Relaxed structures: WSeS on BiTeI

In the stack, the two sheets are strained by up to about 3% to share a cell.

The stack (Bi4I4S7Se7Te4W7), relaxed in r2SCAN+rVV10:
33
Lattice="8.6391 0 0 -4.3195 7.4817 0 0 0 24.5446" pbc="T T F"
Te 2.159 1.247 6.985
Te 6.479 1.245 6.985
Te 0 4.988 6.984
Te 4.321 4.989 6.984
Bi 0 -0.001 8.708
Bi -2.16 3.743 8.712
Bi 2.158 3.74 8.712
Bi 0.003 7.481 8.712
I 0.005 2.502 10.795
I 4.322 2.494 10.81
I -2.159 6.225 10.803
I 2.152 6.236 10.806
S 5.248 0.88 14.319
S -0.309 1.947 14.334
S 2.774 3.022 14.321
S 5.864 4.088 14.317
S 0.308 5.157 14.317
S 3.401 6.227 14.328
S -2.159 7.302 14.328
W 3.397 1.241 15.845
W 6.479 2.306 15.844
W 0.926 3.377 15.845
W 4.013 4.444 15.843
W -1.542 5.515 15.841
W 1.544 6.582 15.841
W 0.311 0.169 15.85
Se 5.247 0.881 17.534
Se -0.309 1.952 17.538
Se 2.778 3.021 17.535
Se 5.864 4.09 17.533
Se 0.31 5.159 17.533
Se 3.393 6.224 17.536
Se -2.156 7.295 17.537
